Relaxed structures from a DFT study of these cases:
- an N vacancy with added F near the interface of Al2O3 on GaN(0001)
- an N vacancy near the interface of Al2O3 on GaN(0001)

They can include metastable forms and reference structures, such as a clean host or a free molecule. Learned potentials proposed many of the starting structures, and made any amorphous part.

A periodic cell (Al52FGa75H4N74O79, charge +1, net moment 1 μB), relaxed in r2SCAN:
285
Lattice="11.4785 0 0 -0.4415 11.47 0 -0.3313 -0.3754 23.6772" pbc="T T T"
N 7.858 5.494 0.038
N 0.793 10.084 0.039
N 8.737 2.456 0.11
N 2.523 4.003 0.071
N 10.951 4.782 0.127
N 6.537 0.17 0.23
N 0.334 1.685 0.187
N 4.747 6.262 0.174
N 6.961 8.551 0.152
N 3.903 9.36 0.191
N 1.682 7.059 0.255
N 10.042 7.83 0.294
N 9.153 10.89 0.282
Ga 5.157 1.481 0.666
Ga 2.156 2.192 0.692
Ga 7.35 3.736 0.671
Ga 4.31 4.462 0.743
Ga 2.544 10.625 0.739
Ga 8.297 0.73 0.847
Ga 10.472 3.004 0.766
Ga 1.224 5.238 0.797
Ga 9.571 6.001 0.799
Ga 6.555 6.748 0.77
Ga 3.479 7.57 0.819
Ga 0.34 8.354 0.831
Ga 5.668 9.826 0.822
Ga 10.965 11.335 0.792
Ga 8.681 9.085 0.881
N 5.182 1.44 2.661
N 2.109 2.199 2.667
N 10.498 2.969 2.719
N 7.393 3.727 2.675
N 4.305 4.486 2.71
N 1.225 5.261 2.745
N 6.53 6.786 2.732
N 2.538 10.622 2.706
N 10.95 11.374 2.737
N 8.285 0.691 2.776
N 9.607 6.013 2.751
N 3.435 7.561 2.761
N 0.351 8.328 2.772
N 8.719 9.091 2.806
N 5.648 9.855 2.761
Ga 3.43 0.936 3.334
Ga 5.638 3.212 3.326
Ga 2.549 3.97 3.347
Ga 4.764 6.267 3.346
Ga 6.505 0.186 3.361
Ga 0.351 1.696 3.351
Ga 8.722 2.483 3.365
Ga 10.935 4.745 3.373
Ga 7.837 5.495 3.357
Ga 1.67 7.041 3.386
Ga 10.05 7.801 3.378
Ga 6.954 8.567 3.4
Ga 3.869 9.361 3.359
Ga 0.793 10.115 3.389
Ga 9.175 10.884 3.392
N 6.515 0.183 5.314
N 3.421 0.932 5.3
N 0.342 1.69 5.314
N 8.734 2.467 5.326
N 5.64 3.221 5.293
N 2.541 3.973 5.312
N 10.932 4.742 5.333
N 7.846 5.511 5.315
N 4.764 6.282 5.306
N 10.051 7.803 5.335
N 6.962 8.585 5.348
N 3.868 9.361 5.317
N 0.78 10.109 5.338
N 9.179 10.878 5.345
N 1.662 7.039 5.354
Ga 5.183 1.445 5.942
Ga 4.314 4.493 5.918
Ga 1.216 5.234 5.945
Ga 6.533 6.792 5.945
Ga 3.452 7.57 5.911
Ga 0.325 8.332 5.949
Ga 11.383 -0.084 5.984
Ga 8.284 0.679 5.957
Ga 2.099 2.192 5.966
Ga 10.5 2.956 5.971
Ga 7.401 3.733 5.95
Ga 9.606 6.019 5.96
Ga 8.739 9.091 5.97
Ga 5.638 9.874 5.95
Ga 2.54 10.628 5.963
N -0.082 -0.103 7.945
N 8.288 0.665 7.915
N 5.168 1.45 7.894
N 2.088 2.194 7.932
N 10.511 2.948 7.935
N 7.406 3.736 7.907
N 4.306 4.51 7.871
N 1.207 5.24 7.946
N 9.606 6.018 7.918
N 6.54 6.813 7.897
N 3.444 7.579 7.884
N 0.333 8.317 7.927
N 8.763 9.086 7.928
N 5.636 9.887 7.903
N 2.525 10.622 7.92
Ga 1.677 7.046 8.325
Ga 8.73 2.446 8.539
Ga 5.627 3.229 8.508
Ga 2.571 3.966 8.541
Ga 4.774 6.291 8.473
Ga 6.973 8.619 8.514
Ga 3.872 9.38 8.522
Ga 6.507 0.211 8.558
Ga 3.419 0.928 8.572
Ga 0.336 1.664 8.616
Ga 10.886 4.737 8.585
Ga 7.84 5.522 8.554
Ga 10.056 7.782 8.581
Ga 0.783 10.087 8.607
Ga 9.186 10.878 8.577
N 5.613 3.261 10.44
N 4.782 6.318 10.406
F 1.868 7.543 10.4
N 6.481 0.286 10.514
N 3.396 0.912 10.529
N 8.719 2.442 10.478
N 2.596 3.944 10.499
N 7.815 5.529 10.522
N 10.068 7.745 10.542
N 6.976 8.671 10.453
N 3.896 9.437 10.465
N 9.204 10.883 10.529
N 0.324 1.629 10.613
N 10.82 4.7 10.558
N 0.784 10.041 10.579
Ga 7.381 3.712 11.049
Ga 1.169 5.129 11.033
Ga 4.353 4.554 11.081
Ga 6.541 6.861 11.078
Ga 3.726 7.698 11.124
Ga 8.748 9.116 11.103
Ga 5.664 9.976 11.087
Ga 8.271 0.676 11.19
Ga 5.117 1.537 11.186
Ga 2.107 2.179 11.179
Ga 10.444 2.895 11.16
Ga 2.534 10.615 11.209
Ga -0.093 -0.176 11.307
Ga 9.534 6.003 11.293
Ga 0.196 8.383 11.364
H 8.311 0.592 12.722
O 6.577 7.393 12.839
O 7.304 3.344 12.868
O 4.792 4.805 12.906
O 1.1 4.919 12.867
O 3.87 7.536 12.914
O 9.084 8.939 12.924
O 5.312 10.017 12.891
O 4.692 1.992 12.97
O 1.827 2.349 13.01
O 10.391 2.952 13.097
O 9.04 6.124 13.144
O 0.253 7.797 13.145
O -0.253 10.647 13.082
O 2.54 10.787 13.081
Al 8.138 7.659 13.682
Al 5.61 3.329 13.758
Al 0.537 3.47 13.798
Al 5.311 8.417 13.843
Al 8.715 2.897 13.903
Al 4.046 6.071 13.924
Al 0.852 6.308 13.927
Al 4.125 10.917 13.984
Al 10.543 9.186 14.137
Al 1.125 11.085 14.309
Al 2.948 2.337 14.418
O 2.443 6.179 14.744
O 8.663 1.324 14.761
O -0.274 5.239 14.865
Al 9.364 5.735 14.932
O 6.967 8.631 14.857
O 5.566 0.491 15.001
O 4.144 3.603 14.982
O 4.266 9.44 14.998
O 5.085 6.873 15.068
O 9.645 7.641 15.105
O 0.442 0.742 15.184
O 3.114 0.675 15.163
O 6.672 2.981 15.219
O 8.972 4.027 15.18
O 0.684 9.558 15.225
O 9.43 10.261 15.229
O 1.445 3.075 15.313
Al 10.163 0.516 15.385
Al 7.044 1.179 15.603
O 7.536 5.959 15.651
Al 7.952 9.651 15.956
Al 6.503 7.325 16.144
Al 7.458 4.234 16.286
Al 4.53 0.845 16.507
Al 2.452 6.516 16.486
Al 0.679 2.005 16.626
O 7.251 11.099 16.576
Al 4.325 3.962 16.716
Al -0.123 5.15 16.665
Al 4.091 9.181 16.69
O 10.358 1.529 16.809
O 0.747 6.65 16.838
O 2.634 8.222 16.835
Al 0.953 8.968 16.88
O 9.738 5.843 16.963
Al 9.594 7.622 17.052
O 7.951 8.279 17.09
O 6.164 1.46 17.213
O 3.815 2.36 17.267
O 5.909 4.53 17.353
O 3.197 5.21 17.399
O 5.338 8.062 17.363
O 10.729 8.921 17.439
O 0.122 3.628 17.485
O 4.002 10.773 17.479
O 8.505 3.835 17.766
Al 9.532 2.458 18.023
Al 7.139 0.372 18.094
O 1.533 1.393 18.113
O 1.538 9.816 18.451
Al 9.055 5.367 18.706
O 8.503 1.184 18.751
Al 3.293 2.308 18.959
O 9.678 7.219 19.01
Al 5.07 7.678 19.076
Al 10.276 9.331 19.122
Al 1.546 -0.042 19.181
Al 5.884 4.633 19.187
O 5.914 10.802 19.273
O -0.624 11.042 19.298
Al 0.323 3.489 19.366
O 2.151 3.673 19.37
O 10.711 4.972 19.427
Al 2.921 5.324 19.378
O 4.639 6.008 19.405
O 1.657 6.64 19.441
O 3.745 8.817 19.429
O 8.686 10.134 19.369
Al 4.103 10.655 19.383
O 10.568 2.222 19.467
O 3.395 0.593 19.602
Al 9.875 0.52 19.685
O 4.81 3.261 19.66
O 7.524 5.205 19.702
Al 1.938 8.445 19.651
Al -0.21 6.674 19.829
O 6.5 8.096 19.943
Al 7.119 9.687 19.875
O 0.104 8.504 20.083
O 1.583 -0.297 21.129
O 6.731 2.081 21.338
O 0.529 3.629 21.302
O 3.037 5.146 21.304
O 3.978 10.618 21.335
O 9.332 0.641 21.413
Al 5.236 2.934 21.545
O 5.796 4.768 21.531
O 2.035 8.636 21.473
O 3.404 2.282 21.551
O 8.959 3.857 21.577
Al 7.594 5.129 21.647
O 10.774 6.313 21.561
O 7.242 9.758 21.644
Al 3.159 0.453 21.675
O 8.016 6.917 21.728
O 4.827 7.637 21.742
O 10.024 9.263 21.746
Al 0.475 9.585 21.768
Al 8.343 2.135 21.901
Al 2.231 3.642 21.852
Al 10.604 4.514 21.924
Al 6.629 8.068 21.891
Al 4.473 5.892 21.991
Al 3.66 8.996 22.013
Al 9.622 7.526 22.145
Al 8.765 10.483 22.14
H -0.021 1.289 22.843
H 6.242 -0.235 22.886
H 1.351 6.711 22.911
N 3.089 0.508 23.649
N 5.259 2.861 23.647

A periodic cell (Al52FGa75H4N74O79, charge +1, net moment 1 μB), relaxed in r2SCAN:
285
Lattice="11.4785 0 0 -0.4415 11.47 0 -0.3313 -0.3754 23.6772" pbc="T T T"
N 7.857 5.492 0.037
N 0.795 10.082 0.04
N 8.736 2.454 0.111
N 2.524 4.002 0.068
N 10.951 4.78 0.125
N 6.536 0.168 0.23
N 0.333 1.683 0.185
N 4.747 6.261 0.174
N 6.96 8.551 0.152
N 3.903 9.357 0.189
N 1.681 7.057 0.255
N 10.041 7.83 0.299
N 9.153 10.89 0.284
Ga 5.156 1.48 0.665
Ga 2.155 2.191 0.688
Ga 7.35 3.734 0.671
Ga 4.31 4.46 0.741
Ga 2.545 10.623 0.738
Ga 8.294 0.728 0.848
Ga 10.47 3.002 0.764
Ga 1.223 5.235 0.794
Ga 9.57 5.999 0.796
Ga 6.555 6.747 0.77
Ga 3.478 7.567 0.817
Ga 0.339 8.352 0.833
Ga 5.666 9.824 0.823
Ga 10.964 11.334 0.792
Ga 8.679 9.085 0.882
N 5.178 1.437 2.66
N 2.104 2.193 2.663
N 10.491 2.963 2.716
N 7.387 3.724 2.675
N 4.302 4.482 2.707
N 1.219 5.255 2.744
N 9.599 6.008 2.748
N 6.524 6.783 2.732
N 2.535 10.617 2.704
N 10.944 11.37 2.736
N 8.278 0.686 2.777
N 3.429 7.556 2.76
N 0.345 8.323 2.773
N 8.711 9.088 2.806
N 5.641 9.85 2.761
Ga 3.426 0.93 3.332
Ga 0.345 1.691 3.347
Ga 5.633 3.208 3.326
Ga 2.546 3.963 3.341
Ga 4.758 6.263 3.345
Ga 6.499 0.18 3.362
Ga 8.714 2.477 3.364
Ga 10.925 4.74 3.367
Ga 7.829 5.492 3.358
Ga 1.664 7.036 3.385
Ga 10.041 7.796 3.374
Ga 6.947 8.563 3.403
Ga 3.863 9.354 3.36
Ga 0.788 10.112 3.386
Ga 9.169 10.879 3.392
N 6.503 0.173 5.316
N 3.414 0.923 5.298
N 0.333 1.683 5.311
N 8.72 2.458 5.325
N 5.631 3.215 5.293
N 2.537 3.961 5.305
N 10.913 4.733 5.326
N 7.832 5.507 5.316
N 4.752 6.278 5.305
N 10.034 7.797 5.329
N 3.857 9.351 5.317
N 0.771 10.105 5.334
N 9.169 10.871 5.345
N 1.648 7.029 5.355
N 6.95 8.578 5.351
Ga 5.174 1.439 5.942
Ga 4.308 4.49 5.917
Ga 1.201 5.213 5.923
Ga 3.44 7.562 5.913
Ga 0.305 8.33 5.934
Ga 11.372 -0.092 5.982
Ga 8.271 0.669 5.959
Ga 2.092 2.181 5.959
Ga 10.486 2.944 5.963
Ga 7.391 3.728 5.952
Ga 9.591 6.015 5.958
Ga 6.518 6.787 5.953
Ga 8.725 9.084 5.973
Ga 5.624 9.864 5.958
Ga 2.533 10.619 5.963
N -0.093 -0.113 7.944
N 8.272 0.653 7.916
N 5.157 1.444 7.894
N 2.079 2.18 7.928
N 10.493 2.929 7.928
N 7.395 3.732 7.909
N 4.301 4.511 7.87
N 1.185 5.207 7.912
N 9.587 6.015 7.919
N 6.518 6.809 7.905
N 3.412 7.564 7.893
N 0.307 8.313 7.907
N 8.746 9.079 7.93
N 5.613 9.873 7.909
N 2.517 10.611 7.918
Ga 1.635 7.018 8.254
Ga 8.712 2.434 8.537
Ga 5.615 3.225 8.508
Ga 2.566 3.957 8.506
Ga 4.752 6.294 8.509
Ga 6.957 8.612 8.525
Ga 3.851 9.359 8.545
Ga 6.49 0.198 8.56
Ga 3.411 0.914 8.572
Ga 0.326 1.653 8.61
Ga 10.862 4.721 8.554
Ga 7.818 5.521 8.564
Ga 10.038 7.779 8.593
Ga 0.776 10.073 8.592
Ga 9.174 10.868 8.581
F 1.197 6.81 10.263
N 5.598 3.257 10.441
N 4.758 6.344 10.434
N 6.464 0.271 10.513
N 3.385 0.907 10.53
N 8.704 2.433 10.476
N 2.595 3.968 10.474
N 10.803 4.69 10.538
N 7.794 5.53 10.532
N 6.966 8.671 10.461
N 3.868 9.403 10.479
N 9.201 10.88 10.533
N 0.322 1.622 10.611
N 10.04 7.753 10.557
N 0.794 10.003 10.564
Ga 7.369 3.711 11.049
Ga 1.121 4.984 11.009
Ga 4.365 4.578 11.085
Ga 6.505 6.876 11.103
Ga 8.733 9.115 11.118
Ga 5.635 9.95 11.084
Ga 8.255 0.664 11.19
Ga 5.111 1.53 11.186
Ga 2.108 2.174 11.171
Ga 10.424 2.877 11.156
Ga 3.535 7.657 11.205
Ga 2.535 10.595 11.216
Ga 9.51 6.009 11.295
Ga -0.531 11.274 11.304
Ga 0.204 8.359 11.361
H 8.308 0.594 12.722
O 1.096 5.024 12.815
O 7.311 3.339 12.867
O 4.816 4.805 12.913
O 6.64 7.395 12.863
O 9.106 8.96 12.937
O 5.361 10.048 12.898
O 4.688 1.995 12.968
O 1.837 2.445 12.989
O 4.021 7.57 12.964
O 10.403 2.991 13.087
O -0.226 10.669 13.085
O 2.564 10.796 13.087
O 9.079 6.12 13.156
O 0.239 7.822 13.161
Al 8.191 7.663 13.701
Al 5.621 3.324 13.76
Al 0.538 3.559 13.804
Al 8.725 2.907 13.903
Al 4.12 6.096 13.934
Al 0.886 6.366 13.943
Al 5.381 8.448 13.853
Al 4.16 10.925 13.978
Al 10.57 9.207 14.134
Al 1.155 11.094 14.326
Al 2.953 2.358 14.403
O 2.491 6.188 14.714
O 8.683 1.331 14.757
O -0.222 5.219 14.846
Al 9.397 5.732 14.946
O 7.003 8.635 14.876
O 5.575 0.518 14.999
O 4.165 3.596 14.987
O 4.324 9.462 15.009
O 5.121 6.85 15.139
O 9.667 7.64 15.11
O 3.117 0.699 15.161
O 0.467 0.752 15.193
O 6.698 2.991 15.218
O 8.995 4.03 15.183
O 0.71 9.56 15.226
O 9.461 10.275 15.243
O 1.457 3.099 15.3
Al 10.189 0.533 15.384
Al 7.062 1.188 15.603
O 7.58 5.969 15.689
Al 7.983 9.664 15.968
Al 6.537 7.334 16.173
Al 7.475 4.241 16.291
Al 4.539 0.864 16.504
Al 2.524 6.538 16.453
Al 0.705 2.027 16.622
O 7.262 11.107 16.575
Al 4.341 3.968 16.717
Al -0.055 5.17 16.655
Al 4.134 9.204 16.696
O 10.378 1.567 16.798
O 0.798 6.699 16.752
O 2.686 8.237 16.831
Al 0.979 8.93 16.87
O 9.804 5.841 16.956
Al 9.614 7.616 17.054
O 7.982 8.294 17.105
O 6.181 1.473 17.213
O 3.827 2.37 17.274
O 5.925 4.529 17.359
O 3.205 5.216 17.392
O 5.377 8.095 17.387
O 10.753 8.908 17.439
O 0.183 3.658 17.49
O 4.019 10.793 17.485
O 8.526 3.847 17.767
Al 9.534 2.459 18.024
Al 7.144 0.376 18.094
O 1.55 1.402 18.114
O 1.547 9.808 18.446
O 8.515 1.181 18.748
Al 9.075 5.366 18.709
Al 3.305 2.312 18.965
O 9.686 7.204 19.006
Al 5.08 7.686 19.086
Al 10.297 9.346 19.111
Al 1.562 -0.042 19.17
Al 5.894 4.637 19.192
O 5.928 10.804 19.277
O -0.611 11.054 19.282
Al 0.34 3.493 19.366
O 2.167 3.679 19.382
O 10.722 4.969 19.445
Al 2.927 5.332 19.373
O 4.646 6.013 19.4
O 1.653 6.645 19.421
O 3.754 8.823 19.439
O 8.704 10.135 19.375
Al 4.116 10.661 19.389
O 10.58 2.229 19.458
O 3.403 0.594 19.605
Al 9.889 0.526 19.686
O 4.823 3.261 19.664
O 7.537 5.205 19.703
Al 1.944 8.45 19.651
Al -0.209 6.677 19.84
Al 7.135 9.687 19.875
O 6.512 8.096 19.952
O 0.104 8.508 20.086
O 1.588 -0.301 21.125
O 6.736 2.079 21.338
O 0.536 3.625 21.304
O 3.038 5.158 21.302
O 3.985 10.62 21.339
O 9.344 0.645 21.413
O 3.41 2.284 21.55
Al 5.242 2.934 21.545
O 5.801 4.771 21.528
O 2.038 8.631 21.473
O 8.963 3.855 21.578
Al 7.6 5.13 21.647
O 10.78 6.317 21.569
O 7.25 9.762 21.645
Al 3.161 0.454 21.674
O 8.023 6.918 21.732
O 4.832 7.638 21.741
Al 2.238 3.646 21.846
O 10.031 9.266 21.754
Al 0.478 9.585 21.77
Al 8.347 2.135 21.903
Al 10.609 4.513 21.918
Al 6.635 8.07 21.892
Al 4.478 5.895 21.991
Al 3.664 8.996 22.011
Al 8.772 10.486 22.142
Al 9.626 7.529 22.151
H -0.023 1.287 22.841
H 6.24 -0.239 22.886
H 1.348 6.71 22.912
N 3.088 0.507 23.648
N 5.26 2.86 23.645

A periodic cell (Al52FGa75H4N74O79), relaxed in r2SCAN:
285
Lattice="11.4785 0 0 -0.4415 11.47 0 -0.3313 -0.3754 23.6772" pbc="T T T"
N 7.85 5.488 0.032
N 0.787 10.081 0.033
N 8.73 2.451 0.108
N 2.519 3.998 0.062
N 10.944 4.777 0.117
N 6.953 8.548 0.148
N 6.53 0.166 0.228
N 0.327 1.683 0.178
N 4.742 6.257 0.172
N 1.674 7.055 0.248
N 3.898 9.355 0.184
N 10.033 7.829 0.291
N 9.144 10.89 0.275
Ga 5.149 1.476 0.667
Ga 2.149 2.187 0.686
Ga 7.344 3.731 0.673
Ga 4.304 4.456 0.739
Ga 2.539 10.621 0.732
Ga 8.288 0.727 0.848
Ga 10.464 3 0.763
Ga 1.217 5.232 0.788
Ga 9.564 5.996 0.79
Ga 6.55 6.743 0.77
Ga 3.472 7.565 0.813
Ga 0.332 8.35 0.827
Ga 5.66 9.822 0.822
Ga 10.955 11.334 0.786
Ga 8.671 9.085 0.876
N 5.172 1.434 2.659
N 2.097 2.191 2.659
N 10.485 2.964 2.712
N 7.383 3.722 2.673
N 4.298 4.479 2.701
N 1.214 5.253 2.734
N 9.593 6.006 2.737
N 6.52 6.781 2.729
N 2.53 10.618 2.693
N 10.933 11.376 2.727
N 8.271 0.688 2.775
N 3.424 7.555 2.752
N 0.336 8.326 2.764
N 8.7 9.092 2.797
N 5.634 9.85 2.757
Ga 3.419 0.929 3.336
Ga 5.629 3.205 3.33
Ga 2.541 3.962 3.34
Ga 4.753 6.26 3.344
Ga 6.492 0.178 3.369
Ga 0.338 1.695 3.353
Ga 8.712 2.478 3.372
Ga 10.92 4.742 3.367
Ga 7.826 5.49 3.362
Ga 1.657 7.036 3.378
Ga 10.027 7.795 3.364
Ga 6.937 8.564 3.405
Ga 3.855 9.354 3.358
Ga 0.782 10.12 3.373
Ga 9.161 10.881 3.393
N 6.498 0.169 5.32
N 3.408 0.921 5.298
N 0.326 1.694 5.314
N 8.722 2.461 5.331
N 5.63 3.211 5.291
N 2.535 3.96 5.296
N 10.911 4.739 5.317
N 7.833 5.506 5.316
N 4.749 6.272 5.297
N 1.638 7.035 5.338
N 10.01 7.798 5.307
N 6.934 8.58 5.347
N 3.846 9.351 5.309
N 0.764 10.126 5.309
N 9.159 10.876 5.342
Ga 5.168 1.436 5.95
Ga 4.304 4.484 5.923
Ga 1.201 5.214 5.924
Ga 3.436 7.558 5.905
Ga 0.282 8.35 5.891
Ga 11.363 -0.083 5.983
Ga 8.264 0.675 5.971
Ga 2.088 2.184 5.97
Ga 10.487 2.962 5.986
Ga 7.389 3.728 5.961
Ga 9.594 6.016 5.972
Ga 6.516 6.784 5.955
Ga 8.71 9.088 5.973
Ga 5.606 9.862 5.971
Ga 2.523 10.615 5.969
N 0.266 8.356 7.822
N -0.112 -0.097 7.94
N 8.26 0.666 7.926
N 5.151 1.435 7.895
N 2.08 2.18 7.931
N 10.503 2.965 7.948
N 7.397 3.732 7.911
N 4.305 4.493 7.866
N 1.205 5.219 7.893
N 9.603 6.017 7.927
N 6.521 6.801 7.897
N 3.408 7.547 7.871
N 8.718 9.092 7.922
N 5.581 9.864 7.921
N 2.504 10.598 7.921
Ga 1.604 7.056 8.193
Ga 5.621 3.212 8.516
Ga 2.564 3.963 8.534
Ga 4.753 6.278 8.509
Ga 6.937 8.606 8.528
Ga 6.477 0.186 8.573
Ga 3.404 0.901 8.579
Ga 0.321 1.665 8.616
Ga 8.725 2.449 8.553
Ga 10.917 4.759 8.624
Ga 7.832 5.521 8.572
Ga 10.024 7.799 8.583
Ga 3.817 9.32 8.579
Ga 0.75 10.075 8.585
Ga 9.158 10.875 8.587
F 0.924 7.133 9.998
N 5.636 3.204 10.449
N 4.81 6.281 10.417
N 6.439 0.22 10.524
N 3.381 0.857 10.535
N 8.753 2.455 10.491
N 2.631 3.924 10.485
N 7.825 5.517 10.536
N 9.941 7.79 10.544
N 6.92 8.662 10.458
N 3.763 9.236 10.512
N 9.175 10.889 10.538
N 0.318 1.627 10.604
N 10.979 4.789 10.596
N 0.746 10.009 10.562
Ga 2.106 2.168 11.143
Ga 10.498 2.971 11.144
Ga 7.394 3.705 11.055
Ga 4.399 4.528 11.068
Ga 1.448 5.317 11.125
Ga 6.506 6.855 11.095
Ga 8.668 9.134 11.124
Ga 5.536 9.878 11.072
Ga 8.242 0.674 11.189
Ga 5.099 1.492 11.192
Ga 3.368 7.371 11.219
Ga 2.508 10.532 11.216
Ga -0.111 -0.178 11.302
Ga 9.556 6.009 11.282
Ga 0.108 8.373 11.335
H 8.266 0.615 12.723
O 7.317 3.328 12.877
O 4.82 4.786 12.912
O 1.089 4.887 12.891
O 6.63 7.382 12.858
O 4.015 7.539 12.949
O 9.077 8.964 12.942
O 5.329 10.037 12.891
O 4.666 1.99 12.987
O 1.848 2.306 12.982
O 10.415 2.938 13.096
O 0.209 7.784 13.124
O -0.25 10.654 13.086
O 2.541 10.759 13.089
O 9.074 6.121 13.151
Al 8.175 7.652 13.691
Al 5.628 3.324 13.759
Al 0.58 3.413 13.763
Al 5.353 8.429 13.822
Al 8.742 2.892 13.898
Al 4.098 6.078 13.928
Al 0.869 6.308 13.904
Al 4.135 10.905 13.987
Al 10.549 9.186 14.129
Al 1.137 11.058 14.313
Al 3.011 2.303 14.356
O 2.466 6.189 14.718
O 8.686 1.324 14.77
O -0.256 5.298 14.896
Al 9.397 5.731 14.928
O 6.976 8.62 14.873
O 5.584 0.493 14.996
O 4.165 3.578 14.984
O 4.312 9.438 15.006
O 5.096 6.813 15.149
O 9.635 7.647 15.116
O 0.471 0.72 15.206
O 3.143 0.656 15.157
O 6.69 2.98 15.226
O 8.99 4.028 15.177
O 0.69 9.52 15.219
O 9.446 10.266 15.246
O 1.48 3.052 15.282
Al 10.19 0.519 15.39
Al 7.06 1.18 15.599
O 7.573 5.962 15.691
Al 7.962 9.651 15.953
Al 6.514 7.32 16.16
Al 7.474 4.236 16.283
Al 4.543 0.848 16.499
Al 2.516 6.532 16.45
Al 0.716 2.025 16.612
O 7.256 11.095 16.575
Al 4.331 3.957 16.708
Al -0.073 5.204 16.674
Al 4.128 9.192 16.691
O 10.387 1.573 16.792
O 0.798 6.725 16.829
O 2.688 8.227 16.835
Al 0.959 8.873 16.864
O 9.78 5.855 16.996
Al 9.585 7.626 17.046
O 7.956 8.296 17.111
O 6.177 1.461 17.213
O 3.826 2.356 17.272
O 5.915 4.518 17.357
O 3.195 5.206 17.393
O 5.367 8.084 17.387
O 10.731 8.904 17.443
O 0.196 3.674 17.481
O 4.021 10.78 17.487
O 8.519 3.842 17.767
Al 9.528 2.455 18.014
Al 7.142 0.364 18.088
O 1.547 1.4 18.118
O 1.539 9.789 18.442
O 8.514 1.174 18.738
Al 9.065 5.37 18.711
Al 3.293 2.299 18.956
O 9.675 7.222 19.041
Al 5.074 7.676 19.082
Al 10.281 9.324 19.118
Al 1.555 -0.059 19.159
Al 5.886 4.626 19.182
O 5.925 10.8 19.279
O -0.618 11.04 19.281
O 10.576 2.227 19.448
Al 0.335 3.492 19.353
O 2.164 3.669 19.386
O 10.713 4.968 19.449
Al 2.923 5.324 19.369
O 4.641 6.004 19.4
O 1.653 6.636 19.446
O 3.752 8.815 19.447
O 8.696 10.134 19.382
Al 4.113 10.652 19.384
O 3.398 0.582 19.602
Al 9.886 0.52 19.678
O 4.817 3.253 19.663
O 7.526 5.2 19.703
Al 1.941 8.442 19.651
Al -0.212 6.676 19.845
Al 7.127 9.678 19.871
O 6.504 8.088 19.952
O 0.106 8.506 20.094
O 1.583 -0.307 21.121
O 6.73 2.073 21.335
O 0.529 3.618 21.299
O 3.037 5.147 21.302
O 3.983 10.617 21.339
O 9.339 0.644 21.406
O 3.405 2.275 21.548
Al 5.235 2.928 21.54
O 5.795 4.763 21.53
O 2.037 8.629 21.474
O 8.955 3.851 21.573
Al 7.591 5.124 21.646
O 10.777 6.313 21.574
O 7.24 9.756 21.642
Al 3.157 0.448 21.668
O 8.014 6.911 21.73
O 4.827 7.63 21.741
O 10.021 9.262 21.748
Al 2.232 3.637 21.839
Al 0.474 9.58 21.764
Al 8.341 2.132 21.9
Al 10.603 4.508 21.911
Al 6.628 8.065 21.891
Al 4.473 5.887 21.99
Al 3.662 8.992 22.006
Al 9.618 7.526 22.143
Al 8.763 10.483 22.133
H -0.029 1.29 22.834
H 6.234 -0.24 22.884
H 1.343 6.708 22.905
N 3.083 0.504 23.643
N 5.254 2.855 23.643
